Relaxed structures from a DFT study of an adlayer of CH2CHCH2 on Si-terminated IrSi(011) (axes b < a < c)

They can include metastable forms and reference structures, such as a clean host or a free molecule. Learned potentials proposed many of the starting structures, and made any amorphous part.

A slab (C36H60Ir48Si48), relaxed in rev-vdW-DF2 with the first 48 atoms held:
192
Lattice="13.176 0 0 -5.5698 11.9409 0 0 0 25" pbc="T T F"
Si 6.923 2.416 6
Si -0.296 2.818 6
Si 2.237 5.401 6
Si 8.194 5.803 6
Si -2.449 8.386 6
Si 3.507 8.788 6
Si 6.04 11.371 6
Si -1.179 11.774 6
Ir 0.398 0.6 6.788
Ir 4.62 2.107 6.788
Ir 8.888 3.585 6.788
Ir -0.066 5.092 6.788
Ir 4.201 6.571 6.788
Ir 8.423 8.078 6.788
Ir -0.485 9.556 6.788
Ir 3.737 11.063 6.788
Ir 6.696 0.194 7.05
Ir 10.963 1.672 7.05
Ir 2.009 3.179 7.05
Ir 6.277 4.657 7.05
Ir -2.677 6.164 7.05
Ir 1.59 7.643 7.05
Ir 5.812 9.15 7.05
Ir -3.096 10.628 7.05
Si 2.703 0.961 7.837
Si 8.66 1.364 7.837
Si 11.193 3.947 7.837
Si 3.973 4.349 7.837
Si 6.506 6.932 7.837
Si -0.713 7.334 7.837
Si 1.82 9.917 7.837
Si 7.777 10.319 7.837
Si 12.434 0.724 8.916
Si 5.215 1.126 8.916
Si 7.747 3.709 8.916
Si 0.528 4.111 8.916
Si 3.061 6.694 8.916
Si 9.018 7.096 8.916
Si -1.625 9.68 8.916
Si 4.331 10.082 8.916
Ir 10.131 0.415 9.704
Ir 1.222 1.894 9.704
Ir 5.444 3.401 9.704
Ir 9.712 4.879 9.704
Ir 0.758 6.386 9.704
Ir 5.025 7.864 9.704
Ir -3.929 9.371 9.704
Ir 0.339 10.849 9.704
Ir 7.49 1.498 9.861
Ir 11.79 2.941 9.915
Ir 2.427 8.911 9.911
Ir -2.259 11.93 9.948
Ir 2.84 4.49 9.972
Ir 7.117 5.965 9.965
Ir -1.845 7.483 10.007
Ir 6.641 10.465 9.965
Si 2.604 11.232 10.621
Si 3.473 2.29 10.738
Si 9.515 2.615 10.657
Si -1.205 5.243 10.674
Si 4.87 5.616 10.701
Si 7.27 8.28 10.689
Si 0.168 8.612 10.683
Si -4.513 11.604 10.698
Si 8.475 4.914 11.805
Si 1.281 5.295 11.815
Si -0.875 10.887 11.818
Si 5.123 11.286 11.805
Si 0.096 1.944 11.901
Si 5.941 2.386 11.913
Si 3.911 7.913 11.879
Si -3.454 8.322 11.865
Ir 6.704 0.115 12.343
Ir 10.919 1.573 12.538
Ir -2.783 6.072 12.547
Ir 1.565 7.545 12.52
Ir 8.289 2.663 12.595
Ir -0.682 4.158 12.641
Ir 3.164 10.153 12.587
Ir 3.584 5.564 12.689
Ir 7.724 7.096 12.691
Ir -1.135 8.602 12.701
Ir -3.124 10.567 12.673
Ir 7.401 11.532 12.716
Ir 3.973 1.079 12.765
Ir 2.015 3.214 12.765
Ir 6.272 4.648 12.766
Ir 5.787 9.18 12.785
Si 0.951 9.739 13.505
Si 8.781 0.49 13.564
Si 10.252 3.756 13.612
Si -0.475 6.403 13.618
Si 1.642 0.952 13.684
Si 4.38 3.317 13.711
Si 5.409 6.938 13.729
Si 8.189 9.33 13.717
C 9.612 6.331 14.542
C 2.165 7.05 14.549
C 11.363 0.894 14.564
C 7.404 4.911 14.636
C 8.139 6.205 14.637
C -2.121 10.677 14.623
H 8.043 4.022 14.667
C 1.887 4.405 14.685
C 2.695 5.656 14.672
H 2.985 7.75 14.745
C -1.519 9.325 14.685
C 5.509 10.278 14.659
H 4.441 10.525 14.729
C 6.381 11.484 14.659
H -0.204 11.711 14.715
C -1.277 11.905 14.669
H 0.809 4.543 14.783
H -3.306 7.362 14.793
H 12.089 1.63 14.905
H -2.286 8.606 14.988
H 10.498 0.95 15.23
H 10.132 5.688 15.245
H 1.357 7.293 15.245
H 2.571 9.717 15.228
H -2.957 10.751 15.318
H 7.215 0.795 15.397
C 8.312 0.926 15.444
H 3.509 5.586 15.4
H 7.742 6.877 15.397
H -0.688 9.232 15.388
C 1.506 9.983 15.366
H 1.47 11.07 15.361
H 7.146 11.456 15.44
H 4.032 0.637 15.488
H 8.426 2.018 15.521
H 5.842 2.808 15.549
H 2.238 3.713 15.451
H 6.707 4.841 15.469
H 5.719 9.577 15.462
C 1.603 1.129 15.617
C 4.847 3.289 15.603
C 10.421 3.545 15.582
H -1.119 5.219 15.595
C -0.716 6.235 15.572
H 10.187 2.482 15.671
H -1.566 6.914 15.732
C 5.379 7.076 15.716
C 8.312 9.357 15.708
H 2.531 1.706 15.756
H 11.503 3.581 15.78
H 5.033 4.361 15.77
H 0.226 2.818 15.942
H 6.298 7.641 15.914
H -4.683 10.419 15.922
H 7.266 9.193 16.001
H 1.789 0.173 16.129
H 5.593 6.056 16.073
C 0.53 1.85 16.354
H 3.411 11.111 16.624
C 8.889 0.259 16.654
H 8.594 4.152 16.669
C 9.687 4.211 16.701
H 3.394 7.078 16.727
C 4.34 7.621 16.652
C 9.133 8.571 16.687
C 1.106 9.542 16.728
C 4.148 2.806 16.83
C 0.164 6.421 16.756
H 8.938 7.498 16.773
H 3.203 3.295 17.098
H 0.214 7.447 17.118
H 1.657 8.683 17.118
H -0.322 11.045 17.217
H 0.733 4.416 17.253
C -0.028 1.439 17.499
H 5.623 1.433 17.512
C 0.772 5.479 17.493
C 4.538 8.63 17.511
H 5.471 9.2 17.548
C 0.242 10.166 17.539
C -3.171 9.101 17.554
H -2.922 10.166 17.557
C 4.66 1.918 17.693
C 9.296 0.883 17.766
C 10.242 4.788 17.776
H 9.242 1.966 17.889
H -1.853 4.884 17.898
H 0.246 0.484 17.957
H -0.792 2.031 18.006
H 3.769 8.916 18.231
H -2.662 8.475 18.29
H 1.326 5.752 18.394
H 9.703 0.312 18.604
H 4.135 1.653 18.612
H 9.616 5.191 18.574
H 0.06 9.807 18.554

A slab (C36H60Ir48Si48), relaxed in rev-vdW-DF2 with the first 48 atoms held:
192
Lattice="13.176 0 0 -5.5698 11.9409 0 0 0 25" pbc="T T F"
Si 6.923 2.416 6
Si -0.296 2.818 6
Si 2.237 5.401 6
Si 8.194 5.803 6
Si -2.449 8.386 6
Si 3.507 8.788 6
Si 6.04 11.371 6
Si -1.179 11.774 6
Ir 0.398 0.6 6.788
Ir 4.62 2.107 6.788
Ir 8.888 3.585 6.788
Ir -0.066 5.092 6.788
Ir 4.201 6.571 6.788
Ir 8.423 8.078 6.788
Ir -0.485 9.556 6.788
Ir 3.737 11.063 6.788
Ir 6.696 0.194 7.05
Ir 10.963 1.672 7.05
Ir 2.009 3.179 7.05
Ir 6.277 4.657 7.05
Ir -2.677 6.164 7.05
Ir 1.59 7.643 7.05
Ir 5.812 9.15 7.05
Ir -3.096 10.628 7.05
Si 2.703 0.961 7.837
Si 8.66 1.364 7.837
Si 11.193 3.947 7.837
Si 3.973 4.349 7.837
Si 6.506 6.932 7.837
Si -0.713 7.334 7.837
Si 1.82 9.917 7.837
Si 7.777 10.319 7.837
Si 12.434 0.724 8.916
Si 5.215 1.126 8.916
Si 7.747 3.709 8.916
Si 0.528 4.111 8.916
Si 3.061 6.694 8.916
Si 9.018 7.096 8.916
Si -1.625 9.68 8.916
Si 4.331 10.082 8.916
Ir 10.131 0.415 9.704
Ir 1.222 1.894 9.704
Ir 5.444 3.401 9.704
Ir 9.712 4.879 9.704
Ir 0.758 6.386 9.704
Ir 5.025 7.864 9.704
Ir -3.929 9.371 9.704
Ir 0.339 10.849 9.704
Ir 7.489 1.497 9.861
Ir 11.792 2.945 9.918
Ir 2.425 8.911 9.912
Ir -2.261 11.925 9.945
Ir 2.836 4.487 9.971
Ir 7.118 5.961 9.959
Ir -1.841 7.485 10.013
Ir 6.642 10.466 9.965
Si 2.602 11.231 10.624
Si 3.472 2.286 10.745
Si 9.517 2.614 10.657
Si -1.204 5.245 10.682
Si 4.868 5.616 10.685
Si 7.273 8.276 10.688
Si 0.173 8.616 10.698
Si -4.516 11.607 10.697
Si 8.485 4.907 11.8
Si 1.283 5.308 11.827
Si -0.877 10.884 11.821
Si 5.118 11.295 11.805
Si 0.103 1.953 11.905
Si 5.935 2.368 11.901
Si 3.903 7.911 11.87
Si -3.454 8.309 11.863
Ir 6.704 0.116 12.347
Ir 10.927 1.577 12.544
Ir 1.567 7.55 12.54
Ir 8.292 2.651 12.595
Ir -2.791 6.07 12.556
Ir 3.155 10.14 12.589
Ir -0.681 4.165 12.654
Ir 6.276 4.628 12.716
Ir 3.599 5.567 12.675
Ir 7.713 7.093 12.694
Ir -1.133 8.601 12.715
Ir -3.138 10.543 12.656
Ir 7.409 11.543 12.723
Ir 3.962 1.081 12.776
Ir 2.02 3.22 12.774
Ir 5.789 9.191 12.76
Si 8.802 0.472 13.552
Si 10.243 3.755 13.614
Si -0.488 6.409 13.632
Si 0.951 9.812 13.562
Si 1.642 0.974 13.709
Si 4.426 3.352 13.707
Si 5.405 6.963 13.704
Si 8.174 9.322 13.717
C 9.543 6.281 14.541
C 2.193 6.944 14.544
C 11.385 0.917 14.569
C 7.328 4.835 14.617
C 8.069 6.132 14.634
C 5.504 10.291 14.636
C -2.198 10.6 14.606
H -0.279 11.632 14.611
C -1.355 11.826 14.636
H 7.957 3.94 14.703
C 1.927 4.331 14.716
C 2.746 5.569 14.674
C -1.581 9.257 14.699
H 4.433 10.531 14.684
C 6.38 11.495 14.66
H 0.854 4.491 14.845
H -3.394 7.311 14.815
H 2.971 7.677 14.779
H 12.133 1.639 14.896
H -2.339 8.523 14.982
H 10.531 1.005 15.244
H 10.077 5.636 15.233
H 1.358 7.101 15.227
H 7.283 0.325 15.35
H -3.027 10.688 15.308
C 8.3 0.741 15.433
H 6.573 4.781 15.399
H 3.571 5.502 15.391
H 7.669 6.796 15.399
H -0.768 9.185 15.428
H 5.696 9.586 15.441
H 2.422 10.129 15.406
H 7.138 11.449 15.446
H 3.995 0.488 15.52
H 8.142 1.828 15.543
H 5.847 2.601 15.476
H 2.294 3.653 15.492
C 1.368 9.799 15.478
H 9.946 2.497 15.645
C 4.813 2.98 15.594
C 10.348 3.512 15.58
C -0.722 6.213 15.584
C 1.59 1.127 15.659
H -0.913 5.136 15.674
H -1.691 6.714 15.711
C 5.365 7.107 15.68
H 1.452 8.741 15.743
C 8.282 9.343 15.713
H 2.514 1.704 15.814
H 4.205 2.094 15.791
H 11.424 3.396 15.786
H 6.264 7.702 15.878
H -4.695 10.398 15.94
H 5.608 6.088 16.006
H 7.231 9.2 15.996
H 1.768 0.154 16.14
H 0.258 2.841 16.069
C 0.52 1.837 16.419
H 0.266 11.474 16.492
C 8.986 0.193 16.64
C 4.309 7.595 16.628
C 0.719 10.492 16.642
H 3.688 11.073 16.619
C 9.716 4.261 16.708
H 8.627 4.374 16.672
C 0.103 6.659 16.737
H 3.401 6.996 16.724
C 9.076 8.526 16.689
C 4.727 3.838 16.813
H 8.811 7.47 16.795
H 5.555 4.527 17.01
H 0.059 7.73 16.957
H 0.839 4.784 17.444
C -0.068 1.374 17.528
C 4.454 8.622 17.477
C -3.168 9.005 17.523
H 5.35 9.249 17.501
H -2.84 10.049 17.502
C 0.781 5.867 17.581
H 2.922 3.078 17.666
C 3.767 3.768 17.744
C 9.268 0.883 17.751
C 10.353 4.718 17.795
H 0.171 0.385 17.932
H 9.028 1.943 17.86
H -1.74 4.641 17.915
C 0.709 10.007 17.89
H -0.824 1.956 18.058
H 1.165 9.048 18.148
H 3.674 8.865 18.201
H -2.682 8.355 18.253
H 1.309 6.28 18.444
H 9.755 0.399 18.6
H 3.797 4.406 18.629
H 9.803 5.201 18.605
H 0.261 10.574 18.707

A slab (C36H60Ir48Si48), relaxed in rev-vdW-DF2 with the first 48 atoms held:
192
Lattice="13.176 0 0 -5.5698 11.9409 0 0 0 25" pbc="T T F"
Si 6.923 2.416 6
Si -0.296 2.818 6
Si 2.237 5.401 6
Si 8.194 5.803 6
Si -2.449 8.386 6
Si 3.507 8.788 6
Si 6.04 11.371 6
Si -1.179 11.774 6
Ir 0.398 0.6 6.788
Ir 4.62 2.107 6.788
Ir 8.888 3.585 6.788
Ir -0.066 5.092 6.788
Ir 4.201 6.571 6.788
Ir 8.423 8.078 6.788
Ir -0.485 9.556 6.788
Ir 3.737 11.063 6.788
Ir 6.696 0.194 7.05
Ir 10.963 1.672 7.05
Ir 2.009 3.179 7.05
Ir 6.277 4.657 7.05
Ir -2.677 6.164 7.05
Ir 1.59 7.643 7.05
Ir 5.812 9.15 7.05
Ir -3.096 10.628 7.05
Si 2.703 0.961 7.837
Si 8.66 1.364 7.837
Si 11.193 3.947 7.837
Si 3.973 4.349 7.837
Si 6.506 6.932 7.837
Si -0.713 7.334 7.837
Si 1.82 9.917 7.837
Si 7.777 10.319 7.837
Si 12.434 0.724 8.916
Si 5.215 1.126 8.916
Si 7.747 3.709 8.916
Si 0.528 4.111 8.916
Si 3.061 6.694 8.916
Si 9.018 7.096 8.916
Si -1.625 9.68 8.916
Si 4.331 10.082 8.916
Ir 10.131 0.415 9.704
Ir 1.222 1.894 9.704
Ir 5.444 3.401 9.704
Ir 9.712 4.879 9.704
Ir 0.758 6.386 9.704
Ir 5.025 7.864 9.704
Ir -3.929 9.371 9.704
Ir 0.339 10.849 9.704
Ir 7.497 1.509 9.863
Ir 11.785 2.934 9.911
Ir 2.433 8.913 9.905
Ir -2.258 11.932 9.945
Ir 2.845 4.487 9.975
Ir 7.104 5.931 9.95
Ir -1.833 7.516 9.96
Ir 6.646 10.462 9.972
Si -1.207 5.256 10.618
Si 2.601 11.24 10.615
Si 9.503 2.633 10.682
Si 4.867 5.614 10.725
Si 7.257 8.252 10.715
Si 0.176 8.624 10.675
Si -4.516 11.609 10.696
Si 3.487 2.282 10.757
Si 1.295 5.311 11.804
Si -0.861 10.93 11.828
Si 5.121 11.309 11.809
Si 0.102 1.941 11.892
Si 8.454 4.973 11.878
Si 3.924 7.915 11.901
Si -3.442 8.358 11.866
Si 5.949 2.421 11.956
Ir -2.697 6.098 12.348
Ir 6.719 0.144 12.352
Ir 1.552 7.56 12.499
Ir 10.913 1.596 12.563
Ir 8.29 2.703 12.632
Ir -0.672 4.146 12.57
Ir 3.157 10.148 12.568
Ir -3.12 10.604 12.649
Ir 3.585 5.58 12.722
Ir 7.787 7.202 12.691
Ir -1.153 8.622 12.674
Ir 7.393 11.561 12.717
Ir 3.989 1.132 12.821
Ir 2.007 3.225 12.761
Ir 5.788 9.214 12.808
Ir 6.265 4.685 12.898
Si 8.843 0.488 13.534
Si -0.564 6.424 13.54
Si 0.954 9.753 13.497
Si 10.275 3.917 13.576
Si 1.642 0.995 13.716
Si 8.186 9.38 13.678
Si 4.36 3.343 13.805
Si 5.431 6.953 13.753
H 8.392 4.643 14.483
C 2.06 7.045 14.544
C 11.451 1.01 14.59
C 1.722 4.429 14.634
H 0.652 4.624 14.641
C -2.184 10.605 14.618
C 2.576 5.648 14.672
C -1.57 9.26 14.67
C 5.529 10.378 14.674
H 4.462 10.631 14.702
H -0.264 11.618 14.738
C 6.418 11.569 14.685
C -1.334 11.821 14.671
H 12.248 1.714 14.842
C 7.384 4.926 14.808
H 2.871 7.741 14.782
H -2.315 8.499 14.928
H 7.474 5.995 15.052
H 1.219 7.269 15.208
H 2.566 9.719 15.221
H 10.631 1.173 15.293
H -3.024 10.671 15.315
H 7.319 0.723 15.358
C 8.415 0.852 15.406
H 1.934 3.721 15.431
H 3.36 5.566 15.432
C -0.894 6.164 15.437
H -1.958 6.465 15.42
H -0.735 9.184 15.372
C 1.498 9.977 15.363
H 1.458 11.063 15.388
H 7.206 11.497 15.441
H 3.959 0.547 15.487
H 8.518 1.943 15.467
C 10.431 3.707 15.506
H -0.897 5.073 15.5
H 5.708 9.677 15.488
C 8.277 9.228 15.607
C 1.614 1.131 15.666
H 9.771 2.846 15.668
H 11.437 3.286 15.663
C 5.389 7.011 15.718
H 9.116 7.197 15.708
H 2.534 1.717 15.809
C 4.372 3.334 15.752
H 7.225 9.02 15.846
H 7.05 3.069 15.885
C 7.13 4.146 16.03
H 5.016 4.198 15.962
H 5.376 5.941 15.974
H 6.4 7.354 15.986
H 1.83 0.147 16.109
H -4.684 10.194 16.091
H 0.264 2.799 16.236
H 3.394 3.623 16.154
C 9.084 8.151 16.247
H 5.743 1.647 16.265
H 9.406 5.452 16.437
C 0.558 1.777 16.5
C 8.977 0.229 16.642
C 4.875 2.216 16.61
C 10.139 4.669 16.616
C 4.418 7.678 16.639
C -0.276 6.696 16.669
H 3.4 7.28 16.656
C 1.087 9.501 16.708
H 3.468 11.079 16.677
H -0.525 7.728 16.921
H 1.484 8.535 17.024
C 7.102 4.612 17.288
H -0.062 11.187 17.312
H 0.728 4.943 17.353
C -3.463 8.262 17.423
H 7.192 5.676 17.52
C 0.472 5.991 17.531
C 4.717 8.627 17.537
C 0.018 1.226 17.593
H 5.722 9.05 17.63
C 0.352 10.211 17.576
C 9.388 0.918 17.714
C 4.365 1.924 17.813
H 9.352 2.01 17.76
C 10.672 4.557 17.837
H 0.284 0.214 17.914
H -2.906 7.428 17.852
H -3.466 9.202 17.982
H -1.763 3.789 18.073
H 6.999 3.929 18.134
H -0.723 1.753 18.196
H 3.498 2.458 18.212
H 3.961 9.007 18.226
H 4.794 1.14 18.44
H 0.855 6.44 18.45
H 9.776 0.4 18.594
H 10.395 5.233 18.646
H 0.127 9.829 18.573

A slab (C36H60Ir48Si48), relaxed in rev-vdW-DF2 with the first 48 atoms held:
192
Lattice="13.176 0 0 -5.5698 11.9409 0 0 0 25" pbc="T T F"
Si 6.923 2.416 6
Si -0.296 2.818 6
Si 2.237 5.401 6
Si 8.194 5.803 6
Si -2.449 8.386 6
Si 3.507 8.788 6
Si 6.04 11.371 6
Si -1.179 11.774 6
Ir 0.398 0.6 6.788
Ir 4.62 2.107 6.788
Ir 8.888 3.585 6.788
Ir -0.066 5.092 6.788
Ir 4.201 6.571 6.788
Ir 8.423 8.078 6.788
Ir -0.485 9.556 6.788
Ir 3.737 11.063 6.788
Ir 6.696 0.194 7.05
Ir 10.963 1.672 7.05
Ir 2.009 3.179 7.05
Ir 6.277 4.657 7.05
Ir -2.677 6.164 7.05
Ir 1.59 7.643 7.05
Ir 5.812 9.15 7.05
Ir -3.096 10.628 7.05
Si 2.703 0.961 7.837
Si 8.66 1.364 7.837
Si 11.193 3.947 7.837
Si 3.973 4.349 7.837
Si 6.506 6.932 7.837
Si -0.713 7.334 7.837
Si 1.82 9.917 7.837
Si 7.777 10.319 7.837
Si 12.434 0.724 8.916
Si 5.215 1.126 8.916
Si 7.747 3.709 8.916
Si 0.528 4.111 8.916
Si 3.061 6.694 8.916
Si 9.018 7.096 8.916
Si -1.625 9.68 8.916
Si 4.331 10.082 8.916
Ir 10.131 0.415 9.704
Ir 1.222 1.894 9.704
Ir 5.444 3.401 9.704
Ir 9.712 4.879 9.704
Ir 0.758 6.386 9.704
Ir 5.025 7.864 9.704
Ir -3.929 9.371 9.704
Ir 0.339 10.849 9.704
Ir 7.496 1.507 9.863
Ir 11.783 2.933 9.913
Ir 2.43 8.913 9.909
Ir -2.256 11.934 9.949
Ir 2.845 4.494 9.967
Ir 7.109 5.932 9.951
Ir -1.832 7.516 9.961
Ir 6.645 10.459 9.968
Si -1.21 5.257 10.622
Si 2.6 11.239 10.617
Si 3.484 2.292 10.738
Si 9.499 2.635 10.681
Si 4.874 5.613 10.718
Si 7.26 8.252 10.717
Si 0.174 8.62 10.685
Si -4.514 11.602 10.695
Si 1.284 5.314 11.806
Si -0.86 10.91 11.825
Si 5.114 11.302 11.805
Si 0.079 1.93 11.882
Si 8.461 4.976 11.887
Si 3.922 7.915 11.897
Si -3.435 8.363 11.872
Si 5.95 2.414 11.955
Ir 6.718 0.136 12.351
Ir -2.69 6.103 12.36
Ir 1.553 7.557 12.514
Ir 10.902 1.589 12.559
Ir 8.292 2.706 12.633
Ir -0.672 4.143 12.574
Ir 3.158 10.146 12.572
Ir 1.994 3.21 12.719
Ir 3.574 5.577 12.693
Ir 7.792 7.198 12.692
Ir -1.147 8.626 12.696
Ir -3.117 10.608 12.672
Ir 7.38 11.547 12.701
Ir 3.978 1.094 12.77
Ir 5.787 9.205 12.802
Ir 6.268 4.679 12.891
Si 8.827 0.489 13.54
Si -0.545 6.413 13.549
Si 0.963 9.751 13.513
Si 10.282 3.917 13.578
Si 1.63 0.975 13.684
Si 4.297 3.35 13.714
Si 5.441 6.941 13.736
Si 8.19 9.376 13.68
H 8.356 4.504 14.52
C 11.434 0.991 14.584
C 1.818 4.382 14.646
C 2.095 7.017 14.553
C -2.148 10.668 14.639
H 0.743 4.533 14.72
C 2.637 5.627 14.669
C -1.534 9.319 14.685
C 5.529 10.358 14.672
H 4.461 10.609 14.713
C 6.412 11.553 14.675
H -0.231 11.704 14.746
C -1.305 11.899 14.691
H 12.224 1.699 14.839
H 2.899 7.724 14.783
C 7.388 4.882 14.863
H 7.538 5.96 15.021
H -2.28 8.563 14.955
H 1.259 7.227 15.229
H 2.587 9.709 15.23
H 10.615 1.144 15.291
H -2.983 10.724 15.342
H 7.283 0.77 15.373
C 8.382 0.886 15.407
H 8.501 1.978 15.441
H 2.132 3.668 15.404
H 3.44 5.552 15.412
C -0.857 6.147 15.445
H -1.928 6.421 15.427
H -0.696 9.242 15.382
C 1.523 9.98 15.375
H 1.493 11.067 15.393
H 7.204 11.488 15.428
H 3.99 0.632 15.506
C 10.455 3.702 15.504
H -0.832 5.056 15.516
H 5.72 9.656 15.482
C 1.577 1.122 15.62
H 5.368 2.394 15.603
C 4.621 3.208 15.603
H 11.47 3.298 15.648
C 8.292 9.226 15.608
H 9.816 2.828 15.676
H 5.207 4.129 15.715
C 5.396 7 15.698
H 9.139 7.195 15.695
H 2.506 1.691 15.777
H 6.413 7.336 15.949
H 7.243 9.023 15.865
H 5.382 5.931 15.958
H 1.77 0.139 16.075
H 7.176 3.115 16.137
H -4.657 10.192 16.085
H 0.276 2.829 16.178
C 7.156 4.206 16.16
C 9.106 8.148 16.238
C 0.541 1.801 16.449
H 9.427 5.445 16.432
C 8.952 0.279 16.65
C 10.161 4.664 16.612
C 4.442 7.67 16.633
C -0.253 6.705 16.671
H 3.421 7.279 16.66
C 1.113 9.513 16.724
H 3.453 11.13 16.691
C 3.833 3.126 16.864
H -0.499 7.743 16.898
H 1.503 8.545 17.041
H 3.102 3.92 17.054
H -0.014 11.213 17.332
C 7.086 4.778 17.374
H 0.726 4.957 17.4
C -3.435 8.256 17.41
H 7.093 5.86 17.522
C 4.758 8.609 17.535
C -0.001 1.274 17.554
C 0.478 6.011 17.556
H 5.767 9.025 17.621
C 0.39 10.231 17.595
C 9.363 0.978 17.715
H 4.811 1.453 17.741
H 9.321 2.07 17.756
C 4.066 2.247 17.848
C 10.689 4.556 17.836
H -2.873 7.423 17.834
H 0.246 0.259 17.882
H -3.437 9.195 17.973
H -1.747 3.79 18.079
H -0.721 1.823 18.16
H 4.012 8.989 18.235
H 7.053 4.16 18.274
H 0.854 6.474 18.471
H 9.76 0.467 18.596
H 10.408 5.236 18.642
H 0.166 9.856 18.595
H 3.514 2.288 18.787

A slab (C39H65Ir48Si48), relaxed in rev-vdW-DF2 with the first 48 atoms held:
200
Lattice="13.176 0 0 -5.5698 11.9409 0 0 0 25" pbc="T T F"
Si 6.923 2.416 6
Si -0.296 2.818 6
Si 2.237 5.401 6
Si 8.194 5.803 6
Si -2.449 8.386 6
Si 3.507 8.788 6
Si 6.04 11.371 6
Si -1.179 11.774 6
Ir 0.398 0.6 6.788
Ir 4.62 2.107 6.788
Ir 8.888 3.585 6.788
Ir -0.066 5.092 6.788
Ir 4.201 6.571 6.788
Ir 8.423 8.078 6.788
Ir -0.485 9.556 6.788
Ir 3.737 11.063 6.788
Ir 6.696 0.194 7.05
Ir 10.963 1.672 7.05
Ir 2.009 3.179 7.05
Ir 6.277 4.657 7.05
Ir -2.677 6.164 7.05
Ir 1.59 7.643 7.05
Ir 5.812 9.15 7.05
Ir -3.096 10.628 7.05
Si 2.703 0.961 7.837
Si 8.66 1.364 7.837
Si 11.193 3.947 7.837
Si 3.973 4.349 7.837
Si 6.506 6.932 7.837
Si -0.713 7.334 7.837
Si 1.82 9.917 7.837
Si 7.777 10.319 7.837
Si 12.434 0.724 8.916
Si 5.215 1.126 8.916
Si 7.747 3.709 8.916
Si 0.528 4.111 8.916
Si 3.061 6.694 8.916
Si 9.018 7.096 8.916
Si -1.625 9.68 8.916
Si 4.331 10.082 8.916
Ir 10.131 0.415 9.704
Ir 1.222 1.894 9.704
Ir 5.444 3.401 9.704
Ir 9.712 4.879 9.704
Ir 0.758 6.386 9.704
Ir 5.025 7.864 9.704
Ir -3.929 9.371 9.704
Ir 0.339 10.849 9.704
Ir 7.489 1.497 9.864
Ir 11.792 2.946 9.915
Ir 2.426 8.911 9.913
Ir -2.258 11.929 9.942
Ir 2.838 4.488 9.968
Ir 7.119 5.962 9.962
Ir -1.845 7.479 10.006
Ir 6.641 10.464 9.963
Si 2.598 11.231 10.629
Si 3.474 2.288 10.744
Si 9.512 2.618 10.656
Si -1.205 5.242 10.686
Si 4.871 5.616 10.686
Si 7.268 8.277 10.691
Si 0.171 8.612 10.689
Si -4.516 11.608 10.69
Si 8.484 4.907 11.806
Si 1.279 5.302 11.824
Si -0.873 10.883 11.821
Si 5.11 11.287 11.804
Si 0.103 1.955 11.895
Si 5.939 2.376 11.908
Si 3.904 7.911 11.874
Si -3.46 8.306 11.86
Ir 6.706 0.116 12.358
Ir 10.93 1.578 12.515
Ir 1.566 7.539 12.549
Ir 8.288 2.647 12.601
Ir -2.793 6.07 12.567
Ir 3.148 10.135 12.594
Ir -3.143 10.556 12.623
Ir -0.685 4.165 12.663
Ir 6.278 4.638 12.738
Ir 3.594 5.561 12.671
Ir 7.715 7.097 12.696
Ir -1.145 8.589 12.695
Ir 7.401 11.536 12.71
Ir 3.977 1.083 12.776
Ir 2.025 3.217 12.761
Ir 5.784 9.192 12.771
Si 0.93 9.757 13.528
Si 8.81 0.468 13.554
Si 10.231 3.746 13.608
Si -0.486 6.387 13.648
Si 1.647 0.966 13.685
Si 4.42 3.349 13.71
Si 5.41 6.951 13.706
Si 8.168 9.333 13.709
C 11.434 0.95 14.53
C 9.554 6.315 14.549
C 7.352 4.856 14.639
C 8.081 6.157 14.649
C 2.225 7.013 14.562
C 5.496 10.322 14.641
C -2.209 10.649 14.576
C -1.33 11.847 14.644
H 7.991 3.969 14.709
C 1.934 4.38 14.688
C 2.752 5.618 14.665
H 3.055 7.709 14.735
C -1.627 9.299 14.65
H 4.425 10.566 14.688
C 6.388 11.514 14.655
H -0.259 11.627 14.695
H 12.22 1.651 14.816
H 0.856 4.535 14.763
H -3.388 7.348 14.815
H -2.382 8.572 14.956
H 10.588 1.095 15.197
H 10.085 5.676 15.244
H 1.45 7.254 15.289
H -3.042 10.749 15.269
H 1.751 10.976 15.344
H 6.609 4.785 15.434
H 3.581 5.528 15.374
H 7.674 6.827 15.405
H -0.807 9.251 15.363
C 1.373 9.96 15.428
H 7.144 11.466 15.442
H 3.986 0.515 15.513
H 7.404 0.824 15.504
C 8.511 0.839 15.479
H 5.876 2.752 15.514
H 2.269 3.71 15.485
H 2.26 9.306 15.502
H 5.682 9.624 15.453
C 1.605 1.149 15.63
H 8.779 1.899 15.566
C 4.803 3.016 15.605
C 10.491 3.699 15.573
C -0.577 6.548 15.612
H 10.835 2.672 15.738
H -1.783 4.316 15.681
C 5.401 7.138 15.68
C 8.288 9.378 15.705
H 2.528 1.738 15.754
H 4.292 2.071 15.807
H -1.665 6.535 15.775
H -0.29 7.586 15.802
H 6.237 7.83 15.827
H -4.65 10.429 15.914
H 0.245 2.853 15.96
H 5.767 6.164 16.026
H 7.235 9.281 15.997
H 1.792 0.196 16.146
C 0.546 1.887 16.373
C 9.093 0.058 16.613
C 4.323 7.537 16.642
H 3.316 10.927 16.635
C 9.537 4.017 16.683
H -0.266 4.635 16.693
C 0.049 5.682 16.654
C 9.056 8.548 16.689
C 0.606 9.877 16.704
H 8.624 3.414 16.754
C 4.595 3.888 16.795
H 3.485 6.848 16.766
H 8.745 7.507 16.82
H 5.305 4.703 16.959
H 6.008 0.018 17.142
H 0.384 8.882 17.102
C 0.233 10.93 17.448
C 0.021 1.499 17.542
C 4.367 8.594 17.465
C -3.16 9.006 17.502
H 5.183 9.321 17.454
H -2.788 10.033 17.45
C 9.852 0.556 17.599
C 9.739 4.924 17.648
C 0.902 6.077 17.609
H 10.098 1.617 17.678
H 2.926 2.893 17.688
C 3.662 3.701 17.737
H -2.547 5.557 17.682
H 1.273 7.102 17.68
H 0.297 0.548 18.008
H -0.708 2.117 18.069
H -2.697 8.354 18.246
H 3.575 8.763 18.198
H 1.265 5.372 18.357
H -0.297 10.793 18.393
H 4.693 11.843 18.37
H 9.013 5.051 18.454
H 6.229 2.221 18.614
H 3.604 4.362 18.604
C 6.888 2.851 19.214
H 6.729 3.927 19.159
H 7.512 0.217 19.59
C 7.863 2.302 20.025
C 8.104 0.944 20.147
H 8.493 2.986 20.604
H 8.883 0.562 20.804
